Relaxed structures from a DFT study of interstitial C near the interface of SiO2 on the polar faces of 4H-SiC

They can include metastable forms and reference structures, such as a clean host or a free molecule. Learned potentials proposed many of the starting structures, and made any amorphous part.

A periodic cell (C92H8O63Si120, charge +2), relaxed in r2SCAN:
283
Lattice="11.0972 0 0 -0.4268 11.089 0 -0.8096 0.6209 25.9901" pbc="T T T"
C 4.061 4.627 0.504
C 3.167 7.613 0.624
C 7.972 1.046 0.71
C 4.935 1.629 0.654
C 10.032 3.071 0.703
C 6.152 6.857 0.714
C 8.282 9.04 0.708
C 10.864 0.109 0.755
C 1.897 2.382 0.772
C 7.036 3.888 0.764
C 0.183 8.298 0.831
C 5.31 9.816 0.775
C 2.329 10.555 0.757
C 1.003 5.385 0.879
C 9.16 6.082 1.127
Si 2.811 5.862 1.239
Si 6.6 2.169 1.344
Si 3.639 2.89 1.252
Si 5.744 5.124 1.309
Si 4.876 8.092 1.339
Si 7.034 10.33 1.273
Si 1.471 0.653 1.391
Si 0.614 3.554 1.41
Si 8.739 4.284 1.365
Si 7.816 7.364 1.36
Si 1.907 8.823 1.358
Si 9.986 9.514 1.401
Si 4.041 11.04 1.373
Si 9.645 1.368 1.466
Si -0.218 6.643 1.539
C 6.604 2.154 3.227
C 3.629 2.902 3.169
C 5.739 5.113 3.199
C 2.78 5.853 3.158
C 4.884 8.079 3.218
C 1.916 8.812 3.24
C 7.041 10.324 3.187
C 4.042 11.04 3.245
C 1.476 0.672 3.262
C 9.613 1.402 3.302
C 0.623 3.623 3.263
C 8.749 4.366 3.262
C 7.89 7.322 3.258
C 10.005 9.532 3.271
C -0.219 6.599 3.364
Si 2.358 4.131 3.843
Si 6.586 8.594 3.847
Si 6.175 0.436 3.87
Si 3.193 1.181 3.871
Si 0.217 1.897 3.928
Si 8.303 2.624 3.89
Si 5.319 3.388 3.855
Si 10.452 4.853 3.921
Si 7.441 5.594 3.87
Si 4.471 6.349 3.853
Si 1.525 7.089 3.89
Si 9.585 7.831 3.936
Si 3.615 9.316 3.883
Si 0.628 10.034 3.899
Si 8.733 10.766 3.903
C 5.32 3.386 5.747
C 2.349 4.13 5.741
C 4.466 6.349 5.742
C 6.599 8.572 5.74
C 6.176 0.424 5.755
C 3.191 1.178 5.764
C 0.207 1.905 5.793
C 8.305 2.641 5.766
C 10.449 4.855 5.785
C 7.45 5.601 5.752
C 1.503 7.081 5.769
C 9.586 7.821 5.798
C 3.615 9.309 5.768
C 0.628 10.036 5.783
C 8.731 10.769 5.777
Si 1.489 0.676 6.418
Si 9.587 1.405 6.399
Si 6.59 2.144 6.389
Si 3.62 2.896 6.402
Si 0.647 3.633 6.4
Si 8.732 4.366 6.391
Si 5.737 5.114 6.38
Si 2.773 5.848 6.404
Si -0.21 6.588 6.396
Si 7.867 7.334 6.386
Si 4.89 8.073 6.39
Si 1.915 8.809 6.412
Si 10.016 9.547 6.421
Si 7.024 10.29 6.407
Si 4.044 11.033 6.405
C 1.482 0.679 8.298
C 9.581 1.401 8.264
C 6.588 2.135 8.265
C 3.618 2.893 8.292
C 0.648 3.635 8.269
C 8.734 4.365 8.258
C 5.732 5.117 8.255
C 2.764 5.848 8.291
C -0.209 6.589 8.262
C 7.864 7.338 8.251
C 4.892 8.071 8.275
C 1.911 8.805 8.291
C 10.015 9.546 8.294
C 7.02 10.287 8.291
C 4.039 11.028 8.293
Si 9.165 6.121 8.847
Si 7.878 0.926 8.93
Si 1.915 2.408 8.94
Si 10.043 3.115 8.867
Si 6.996 3.864 8.856
Si 4.038 4.614 8.935
Si 1.057 5.354 8.93
Si 6.167 6.837 8.909
Si 3.192 7.574 8.934
Si 0.201 8.31 8.921
Si 8.3 9.054 8.92
Si 5.313 9.791 8.936
Si 2.335 10.532 8.93
Si -0.66 11.276 8.925
Si 4.887 1.659 8.953
C 10.05 3.103 10.723
C 6.985 3.854 10.703
C 9.162 6.125 10.691
C 7.879 0.929 10.835
C 1.908 2.417 10.84
C 4.039 4.617 10.836
C 1.051 5.35 10.833
C 6.167 6.835 10.8
C 3.194 7.575 10.833
C 0.193 8.302 10.805
C 8.297 9.051 10.809
C 5.311 9.789 10.833
C 2.325 10.531 10.811
C -0.668 11.282 10.811
C 4.881 1.657 10.875
Si 8.732 4.361 11.123
Si 1.472 0.682 11.425
Si 5.771 5.098 11.411
Si -0.258 6.569 11.419
Si 7.882 7.306 11.41
Si 1.897 8.806 11.436
Si 10.013 9.55 11.416
Si 9.586 1.433 11.47
Si 6.606 2.168 11.469
Si 3.602 2.908 11.513
Si 0.604 3.628 11.472
Si 2.764 5.85 11.471
Si 4.902 8.066 11.48
Si 7.021 10.284 11.453
Si 4.02 11.002 11.487
C 8.735 4.343 12.846
C 1.474 0.683 13.279
C 5.813 5.085 13.292
C -0.288 6.54 13.32
C 7.899 7.276 13.306
C 1.876 8.801 13.308
C 10.014 9.565 13.284
C 7.02 10.282 13.336
C 9.581 1.459 13.443
C 6.616 2.177 13.404
C 0.561 3.631 13.42
C 2.778 5.864 13.373
C 4.917 8.058 13.42
C 4.013 10.982 13.4
C 3.581 2.926 13.47
Si 7.634 5.444 13.821
Si 8.353 2.882 13.903
Si 10.194 4.799 13.871
Si 4.546 6.303 13.938
Si 1.418 7.079 13.914
Si 9.594 7.822 13.874
Si 0.616 10.05 13.901
Si 8.726 10.786 13.945
Si 6.161 0.42 13.964
Si 3.164 1.153 13.966
Si 0.221 1.881 14.005
Si 5.343 3.414 13.979
Si 2.243 4.197 14.048
Si 6.658 8.532 13.98
Si 3.554 9.219 14.045
C 8.718 4.413 15.167
H 1.26 7.154 15.361
O 9.532 7.963 15.507
O 0.675 10.22 15.549
O 2.964 1.041 15.599
O 5.496 3.623 15.616
O 4.757 6.163 15.573
O 6.979 8.575 15.615
O 8.726 10.538 15.58
O 5.593 11.457 15.576
O 0.424 1.67 15.669
O 1.979 4.477 15.668
O 3.328 8.933 15.664
Si 8.476 9.027 16.145
Si 1.537 0.56 16.218
H 8.699 4.455 16.251
Si 5.157 4.912 16.532
Si 6.203 0.698 17.124
H 10.41 1.734 17.119
Si 2.378 5.129 17.099
O 2.407 6.742 17.127
Si 3.069 8.232 17.116
O 7.455 1.71 17.246
O 3.854 4.562 17.433
O 4.894 1.451 17.727
O 6.232 5.289 17.676
O 8.723 8.995 17.721
O 1.662 0.444 17.821
O 4.527 8.136 17.803
O 6.042 10.38 17.889
O 10.02 1.558 17.99
O 2.091 9.112 18.064
Si 8.564 2.124 18.332
O 1.475 4.551 18.33
O 8.618 3.754 18.43
O 8.892 6.478 18.613
Si 5.548 9.038 18.654
Si 8.369 7.988 18.924
Si 1.469 10.339 18.911
Si 4.564 2.183 19.128
O 6.765 8.068 19.092
O 2.987 2.535 19.247
Si 5.821 5.036 19.26
O 5.449 3.476 19.436
Si 8.606 5.072 19.358
Si 1.885 3.628 19.595
O 0.026 10.048 19.573
O 8.097 1.45 19.739
H 4.774 5.923 19.758
O 4.803 9.514 19.997
O 7.189 5.234 20.117
O 0.545 2.929 20.199
O 2.463 10.671 20.173
O 4.969 1.129 20.275
O 9.093 8.523 20.263
O 9.748 4.824 20.488
Si 10.085 9.699 20.745
Si 4.019 10.745 20.659
O 2.413 4.528 20.877
Si -0.608 3.55 21.111
Si 8.608 1.125 21.226
O 9.196 10.951 21.262
O 1.288 6.79 21.633
O 9.495 2.439 21.667
O -0.141 9.099 21.997
Si 1.733 5.307 22.084
O 7.32 0.907 22.203
O 4.458 10.665 22.222
O 0.181 4.424 22.388
Si 0.326 7.701 22.587
O 10.117 6.717 22.775
Si 5.598 11.465 23.054
O 2.572 5.447 23.443
Si 10.103 5.295 23.525
O 8.876 4.267 23.797
O 5.246 1.49 23.909
O 1.157 7.858 23.995
O 4.135 3.665 24.228
O 6.154 10.503 24.224
O 9.813 1.972 24.29
O 5.096 5.96 24.32
O 3.968 8.155 24.275
O 2.393 10.076 24.331
O 8.728 10.331 24.341
O 0.021 11.173 24.335
O 2.628 1.559 24.367
O 6.805 8.109 24.389
Si 3.698 5.141 24.599
O 0.264 5.086 24.67
Si 4.085 2.17 24.766
Si 5.348 7.478 24.84
Si 2.457 8.525 24.754
Si 7.34 9.624 24.839
Si 1.517 11.289 24.904
Si 9.662 11.573 24.887
Si 8.811 3.064 24.957
O 9.691 6.32 25.136
O 7.462 2.119 25.285
C -0.288 5.871 25.559
H 1.015 2.99 25.669
H 6.248 4.487 25.66
H -0.658 8.831 25.729
H 4.466 10.449 25.672

A periodic cell (C92H8O63Si120, charge -4), relaxed in r2SCAN:
283
Lattice="11.0972 0 0 -0.4268 11.089 0 -0.8096 0.6209 25.9901" pbc="T T T"
C 0.834 4.639 0.132
C 4.05 4.664 0.527
C 1.216 5.911 0.486
C 4.938 1.654 0.641
C 9.897 2.978 0.734
C 6.167 6.884 0.703
C 3.238 7.732 0.665
C 8.269 9.052 0.706
C 10.823 0.158 0.761
C 7.902 1.019 0.767
C 1.936 2.26 0.795
C 7.032 3.918 0.788
C 9.241 6.081 0.773
C 0.172 8.453 0.817
C 5.321 9.849 0.79
C 2.331 10.561 0.755
Si 2.824 5.985 1.21
Si 3.618 2.909 1.25
Si 0.544 3.361 1.305
Si 5.729 5.146 1.312
Si -0.14 6.704 1.339
Si 7.88 7.329 1.344
Si 7.023 10.332 1.301
Si 1.458 0.61 1.411
Si 6.585 2.198 1.369
Si 8.764 4.335 1.373
Si 4.906 8.14 1.357
Si 1.911 8.854 1.363
Si 9.965 9.571 1.394
Si 4.036 11.065 1.361
Si 9.585 1.36 1.49
C 6.589 2.168 3.247
C 3.626 2.906 3.168
C 0.622 3.62 3.185
C 8.741 4.367 3.244
C 5.737 5.128 3.206
C 2.8 5.871 3.161
C -0.214 6.6 3.235
C 7.885 7.329 3.225
C 4.897 8.092 3.236
C 1.914 8.819 3.246
C 7.035 10.319 3.209
C 4.037 11.052 3.242
C 1.467 0.658 3.276
C 9.592 1.401 3.329
C 9.991 9.546 3.272
Si 5.311 3.401 3.846
Si 2.338 4.137 3.789
Si 10.462 4.868 3.821
Si 7.451 5.6 3.848
Si 4.469 6.357 3.846
Si 1.504 7.075 3.834
Si 6.604 8.579 3.845
Si 6.171 0.442 3.864
Si 3.179 1.187 3.858
Si 0.215 1.909 3.891
Si 8.298 2.646 3.885
Si 9.596 7.806 3.872
Si 3.614 9.319 3.867
Si 0.62 10.026 3.891
Si 8.724 10.769 3.911
C 5.316 3.381 5.749
C 2.342 4.118 5.717
C 10.455 4.846 5.73
C 7.452 5.595 5.742
C 4.471 6.343 5.749
C 1.498 7.07 5.74
C 6.602 8.563 5.747
C 6.173 0.417 5.758
C 3.187 1.164 5.762
C 0.201 1.893 5.782
C 8.302 2.633 5.768
C 9.592 7.804 5.764
C 3.617 9.298 5.764
C 0.624 10.02 5.784
C 8.728 10.755 5.79
Si 1.481 0.666 6.399
Si 9.583 1.398 6.389
Si 6.592 2.14 6.382
Si 3.612 2.892 6.38
Si 0.642 3.628 6.366
Si 8.743 4.364 6.355
Si 5.742 5.11 6.37
Si 2.766 5.84 6.372
Si -0.209 6.569 6.36
Si 7.876 7.323 6.368
Si 4.895 8.065 6.382
Si 1.914 8.791 6.386
Si 10.013 9.526 6.401
Si 7.02 10.28 6.401
Si 4.041 11.022 6.391
C 8.738 4.363 8.239
C -0.21 6.582 8.246
C 7.868 7.332 8.248
C 1.481 0.674 8.293
C 9.58 1.4 8.267
C 6.586 2.133 8.268
C 3.614 2.892 8.284
C 0.643 3.632 8.257
C 5.737 5.113 8.257
C 2.763 5.845 8.278
C 4.893 8.068 8.28
C 1.912 8.799 8.28
C 10.012 9.537 8.286
C 7.017 10.285 8.294
C 4.04 11.023 8.289
Si 9.166 6.108 8.839
Si 7.877 0.924 8.927
Si 4.883 1.655 8.942
Si 1.912 2.405 8.924
Si 10.036 3.119 8.864
Si 7.007 3.863 8.854
Si 4.036 4.613 8.919
Si 1.056 5.348 8.913
Si 6.17 6.833 8.903
Si 3.191 7.567 8.918
Si 0.203 8.304 8.902
Si 8.298 9.05 8.91
Si 5.313 9.789 8.929
Si 2.333 10.527 8.916
Si -0.661 11.268 8.911
C 10.043 3.109 10.731
C 6.996 3.855 10.711
C 9.159 6.111 10.694
C 7.88 0.93 10.842
C 1.912 2.412 10.826
C 4.034 4.615 10.822
C 1.048 5.345 10.829
C 6.17 6.831 10.802
C 3.193 7.571 10.829
C 0.199 8.298 10.79
C 8.294 9.053 10.8
C 5.31 9.788 10.837
C 2.326 10.526 10.81
C -0.666 11.272 10.798
C 4.881 1.647 10.862
Si 8.731 4.359 11.168
Si 1.47 0.681 11.413
Si 5.773 5.082 11.413
Si -0.27 6.569 11.414
Si 7.898 7.3 11.41
Si 1.895 8.801 11.421
Si 10.015 9.54 11.4
Si 7.025 10.285 11.446
Si 9.602 1.439 11.469
Si 6.6 2.179 11.471
Si 3.61 2.901 11.496
Si 0.597 3.613 11.472
Si 2.762 5.841 11.454
Si 4.905 8.059 11.469
Si 4.018 11.003 11.476
C 8.737 4.342 12.903
C 1.486 0.667 13.278
C 5.812 5.075 13.29
C -0.286 6.537 13.307
C 7.909 7.276 13.299
C 1.879 8.787 13.306
C 10.019 9.57 13.277
C 7.025 10.278 13.344
C 9.594 1.454 13.433
C 6.617 2.173 13.403
C 0.569 3.62 13.42
C 2.78 5.853 13.369
C 4.92 8.05 13.422
C 4.022 10.975 13.407
C 3.58 2.914 13.466
Si 9.6 7.818 13.826
Si 5.343 3.407 13.943
Si 10.216 4.801 13.929
Si 7.625 5.455 13.885
Si 4.552 6.29 13.926
Si 1.412 7.061 13.903
Si 0.619 10.041 13.886
Si 8.736 10.79 13.937
Si 6.173 0.427 13.963
Si 3.165 1.144 13.958
Si 0.229 1.871 13.973
Si 8.359 2.86 13.961
Si 2.25 4.182 14.037
Si 6.668 8.518 13.969
Si 3.559 9.212 14.026
C 8.742 4.406 15.225
H 1.26 7.135 15.353
O 9.551 7.953 15.476
O 0.679 10.199 15.546
O 6.026 0.395 15.589
O 2.962 1.021 15.605
O 5.473 3.604 15.605
O 4.739 6.155 15.577
O 6.988 8.572 15.617
O 8.742 10.523 15.581
O 0.425 1.65 15.663
O 2.061 4.436 15.678
O 3.33 8.947 15.665
Si 8.496 9.004 16.118
Si 1.53 0.541 16.212
H 8.731 4.449 16.312
Si 5.187 4.904 16.511
H 10.361 1.698 17.035
Si 6.192 0.724 17.134
Si 2.422 5.119 17.096
O 2.432 6.737 17.118
Si 3.072 8.231 17.101
O 7.403 1.771 17.319
O 3.904 4.584 17.463
O 4.856 1.425 17.75
O 6.284 5.263 17.652
O 8.754 8.938 17.697
O 4.53 8.155 17.795
O 1.217 11.489 17.826
O 9.986 1.497 17.909
O 6.062 10.393 17.881
O 2.087 9.085 18.074
O 1.508 4.572 18.321
Si 8.583 2.111 18.363
O 8.703 3.729 18.535
Si 5.567 9.046 18.633
O 8.936 6.445 18.684
Si 8.384 7.957 18.915
Si 1.468 10.31 18.932
O 6.772 8.046 19.04
Si 4.552 2.192 19.144
Si 5.876 5.012 19.236
O 2.995 2.59 19.288
O 5.5 3.451 19.413
Si 8.688 5.044 19.477
Si 1.88 3.695 19.642
O 8.144 1.384 19.744
H 4.829 5.902 19.728
O 0.058 9.992 19.653
O 4.839 9.525 19.982
O 0.517 2.962 20.13
O 7.216 5.213 20.131
O 2.496 10.653 20.163
O 4.962 1.136 20.289
O 9.047 8.539 20.254
O 9.793 4.829 20.63
Si 4.047 10.739 20.675
Si 10.08 9.645 20.815
O 2.411 4.638 20.876
Si -0.52 3.544 21.247
Si 8.641 1.115 21.255
O 9.22 10.931 21.289
O 9.515 2.42 21.662
O 0.957 6.62 21.771
O -0.259 8.977 22.07
O 7.316 0.907 22.173
Si 1.615 5.198 22.195
O 4.507 10.639 22.22
O 0.412 4.112 22.447
Si 0.115 7.577 22.786
O 9.813 6.78 23.119
Si 5.593 11.526 23.067
O 2.49 5.469 23.517
O 5.171 1.595 23.755
O 8.354 4.403 23.988
O 1.122 7.888 24.01
O 4.112 3.725 24.235
O 9.592 2.034 24.273
Si 9.29 5.755 24.279
O 5.028 6.03 24.295
O 3.895 8.217 24.274
O 6.637 8.282 24.271
O 2.28 10.106 24.297
O 8.684 10.4 24.321
O 6.141 10.677 24.302
O -0.036 11.356 24.329
O 2.633 1.582 24.355
Si 3.646 5.192 24.649
Si 4.074 2.224 24.761
O -0.483 5.019 24.849
Si 5.281 7.544 24.838
Si 2.388 8.564 24.797
Si 7.298 9.696 24.854
Si 1.469 11.343 24.917
Si 9.582 11.675 24.9
Si 8.604 3.111 25.015
O 7.283 2.107 25.339
O 8.505 6.738 25.297
H 1.038 2.896 25.692
H 6.234 4.523 25.684
H -0.643 9.004 25.714
H 4.472 10.462 25.689

A periodic cell (C92H8O63Si120, charge -3, net moment 1 μB), relaxed in r2SCAN:
283
Lattice="11.0972 0 0 -0.4268 11.089 0 -0.8096 0.6209 25.9901" pbc="T T T"
C 4.081 4.658 0.508
C 4.932 1.634 0.642
C 3.173 7.621 0.63
C 7.96 1.034 0.736
C 1.893 2.382 0.75
C 6.171 6.868 0.706
C 8.277 9.031 0.696
C 10.853 0.114 0.756
C 10.009 3.054 0.768
C 7.04 3.887 0.78
C 1.026 5.321 0.761
C 9.19 6.059 0.808
C 0.183 8.289 0.792
C 5.306 9.816 0.783
C 2.317 10.557 0.759
Si 3.629 2.92 1.219
Si 2.765 5.848 1.209
Si 6.595 2.175 1.345
Si 0.615 3.601 1.347
Si 5.744 5.127 1.291
Si 4.882 8.083 1.333
Si 1.895 8.81 1.343
Si 7.035 10.322 1.278
Si 1.461 0.671 1.375
Si 8.743 4.313 1.391
Si -0.194 6.568 1.418
Si 7.864 7.319 1.353
Si 9.987 9.5 1.37
Si 4.035 11.043 1.359
Si 9.637 1.369 1.488
C 6.593 2.146 3.231
C 3.622 2.895 3.156
C 5.736 5.109 3.197
C 2.77 5.841 3.152
C 7.879 7.315 3.234
C 4.881 8.066 3.217
C 1.905 8.797 3.229
C 7.035 10.304 3.194
C 4.035 11.03 3.237
C 1.468 0.662 3.255
C 9.602 1.382 3.324
C 0.618 3.599 3.252
C 8.739 4.346 3.263
C -0.224 6.566 3.281
C 10.001 9.515 3.253
Si 3.184 1.172 3.849
Si 5.31 3.381 3.836
Si 2.339 4.117 3.815
Si 4.455 6.332 3.833
Si 1.497 7.059 3.843
Si 6.593 8.562 3.834
Si 6.171 0.421 3.856
Si 0.209 1.892 3.91
Si 8.298 2.622 3.885
Si 10.45 4.834 3.882
Si 7.443 5.584 3.852
Si 9.586 7.792 3.884
Si 3.606 9.297 3.86
Si 0.621 10.018 3.873
Si 8.726 10.744 3.892
C 5.309 3.36 5.742
C 2.338 4.099 5.733
C 7.441 5.575 5.745
C 4.455 6.322 5.736
C 1.488 7.051 5.745
C 6.587 8.541 5.737
C 6.165 0.396 5.751
C 3.18 1.15 5.755
C 0.196 1.872 5.792
C 8.294 2.609 5.768
C 10.441 4.827 5.767
C 9.581 7.786 5.769
C 3.605 9.279 5.756
C 0.617 10.007 5.769
C 8.72 10.733 5.776
Si 1.479 0.647 6.399
Si 9.576 1.375 6.387
Si 6.583 2.12 6.379
Si 3.609 2.872 6.383
Si 0.636 3.607 6.38
Si 8.725 4.342 6.369
Si 5.73 5.091 6.365
Si 2.758 5.822 6.377
Si -0.22 6.558 6.371
Si 7.863 7.306 6.366
Si 4.883 8.046 6.373
Si 1.904 8.777 6.384
Si 10.007 9.511 6.396
Si 7.012 10.258 6.392
Si 4.032 11.005 6.385
C 8.729 4.347 8.248
C 7.862 7.322 8.245
C 1.478 0.66 8.291
C 9.575 1.384 8.263
C 6.581 2.119 8.265
C 3.612 2.877 8.285
C 0.639 3.618 8.262
C 5.728 5.102 8.251
C 2.757 5.832 8.278
C -0.216 6.572 8.251
C 4.886 8.056 8.271
C 1.906 8.787 8.277
C 10.009 9.527 8.282
C 7.012 10.271 8.286
C 4.034 11.011 8.284
Si 6.996 3.85 8.848
Si 9.16 6.099 8.837
Si 7.872 0.91 8.921
Si 4.882 1.642 8.938
Si 1.909 2.392 8.923
Si 10.032 3.103 8.862
Si 4.032 4.601 8.917
Si 1.05 5.338 8.912
Si 6.163 6.824 8.896
Si 3.186 7.558 8.914
Si 0.197 8.294 8.901
Si 8.295 9.04 8.904
Si 5.308 9.778 8.922
Si 2.33 10.515 8.912
Si -0.665 11.257 8.908
C 10.043 3.101 10.726
C 6.991 3.85 10.704
C 9.159 6.111 10.69
C 7.878 0.924 10.835
C 1.909 2.407 10.827
C 4.035 4.61 10.82
C 1.049 5.342 10.823
C 6.167 6.829 10.796
C 3.192 7.569 10.823
C 0.195 8.296 10.79
C 8.294 9.049 10.797
C 5.31 9.784 10.83
C 2.328 10.523 10.805
C -0.666 11.271 10.797
C 4.882 1.645 10.863
Si 8.729 4.355 11.154
Si 1.47 0.674 11.409
Si 5.771 5.083 11.406
Si 2.761 5.841 11.448
Si -0.267 6.561 11.409
Si 7.889 7.298 11.403
Si 1.895 8.797 11.42
Si 10.012 9.54 11.399
Si 7.022 10.28 11.443
Si 9.593 1.428 11.463
Si 6.602 2.17 11.466
Si 3.606 2.898 11.494
Si 0.598 3.615 11.463
Si 4.902 8.057 11.466
Si 4.021 10.997 11.477
C 8.727 4.337 12.885
C 1.478 0.665 13.271
C 5.804 5.069 13.28
C -0.29 6.53 13.306
C 7.902 7.272 13.292
C 1.876 8.787 13.301
C 10.015 9.557 13.274
C 7.019 10.273 13.338
C 9.587 1.444 13.43
C 6.612 2.17 13.399
C 0.564 3.614 13.406
C 2.777 5.852 13.354
C 4.915 8.046 13.416
C 4.017 10.971 13.405
C 3.578 2.908 13.458
Si 9.593 7.811 13.84
Si 8.355 2.861 13.947
Si 10.202 4.789 13.905
Si 7.62 5.447 13.876
Si 4.546 6.287 13.923
Si 1.412 7.06 13.895
Si 0.615 10.037 13.887
Si 8.73 10.778 13.934
Si 6.167 0.423 13.966
Si 3.16 1.14 13.959
Si 0.223 1.867 13.981
Si 5.339 3.405 13.954
Si 2.247 4.181 14.019
Si 6.662 8.516 13.968
Si 3.554 9.208 14.032
C 8.736 4.391 15.21
H 1.26 7.131 15.344
O 9.537 7.947 15.483
O 0.67 10.202 15.541
O 6.036 0.403 15.588
O 2.954 1.02 15.598
O 5.47 3.611 15.604
O 2.034 4.459 15.64
O 4.742 6.159 15.566
O 6.978 8.566 15.611
O 8.732 10.516 15.574
O 0.422 1.651 15.657
O 3.324 8.941 15.663
Si 8.482 9.001 16.127
Si 1.524 0.541 16.217
H 8.728 4.431 16.296
Si 5.17 4.91 16.517
H 10.35 1.715 17.047
Si 6.186 0.732 17.141
Si 2.391 5.123 17.071
O 2.42 6.743 17.105
Si 3.061 8.236 17.111
O 7.394 1.783 17.328
O 3.871 4.584 17.436
O 4.842 1.428 17.737
O 6.262 5.277 17.652
O 8.738 8.944 17.702
O 4.516 8.171 17.809
O 1.211 11.495 17.825
O 9.967 1.492 17.909
O 6.054 10.398 17.88
O 2.071 9.094 18.07
O 1.44 4.539 18.237
Si 8.576 2.132 18.371
O 8.705 3.75 18.518
O 8.923 6.461 18.696
Si 5.556 9.06 18.65
Si 8.371 7.97 18.932
Si 1.459 10.318 18.938
Si 4.517 2.209 19.125
O 6.759 8.058 19.052
O 2.958 2.594 19.239
Si 5.862 5.024 19.243
O 5.468 3.466 19.389
Si 8.686 5.053 19.483
Si 1.827 3.696 19.582
O 0.042 10.011 19.644
H 4.821 5.919 19.732
O 8.141 1.426 19.764
O 4.84 9.555 20
O 0.477 2.95 20.088
O 7.209 5.204 20.13
O 2.486 10.657 20.17
O 4.933 1.166 20.281
O 9.034 8.567 20.263
O 9.793 4.842 20.63
O 2.348 4.693 20.748
Si 4.037 10.769 20.682
Si 10.073 9.671 20.817
Si -0.499 3.565 21.243
Si 8.652 1.154 21.27
O 9.218 10.96 21.296
O 9.529 2.449 21.694
O 0.972 6.67 21.751
O -0.253 9.011 22.066
O 7.328 0.944 22.197
Si 1.676 5.254 22.153
O 4.5 10.697 22.231
O 0.48 4.129 22.4
Si 0.143 7.609 22.768
O 2.934 5.618 23.101
Si 5.604 11.559 23.08
O 9.871 6.815 23.169
O 5.21 1.632 23.811
O 8.717 4.433 24.038
O 1.116 7.957 24.021
O 3.972 3.708 24.238
O 9.757 2.036 24.307
O 3.923 8.136 24.276
O 6.652 8.276 24.265
O 2.397 10.098 24.344
O 8.687 10.399 24.318
O 6.144 10.682 24.306
O -0.005 11.225 24.331
O 2.622 1.546 24.351
Si 9.526 5.843 24.437
O 5.126 5.96 24.362
Si 3.628 5.231 24.539
O 1.085 5.331 24.583
Si 4.045 2.219 24.758
Si 5.328 7.493 24.835
Si 2.429 8.537 24.773
Si 7.299 9.689 24.839
Si 1.497 11.296 24.913
Si 9.63 11.634 24.89
Si 8.776 3.129 25.03
O 7.436 2.133 25.319
C 0.029 5.608 25.297
O 8.468 6.714 25.341
H 1.013 3.021 25.644
H 6.258 4.505 25.676
H -0.645 8.863 25.687
H 4.459 10.445 25.681
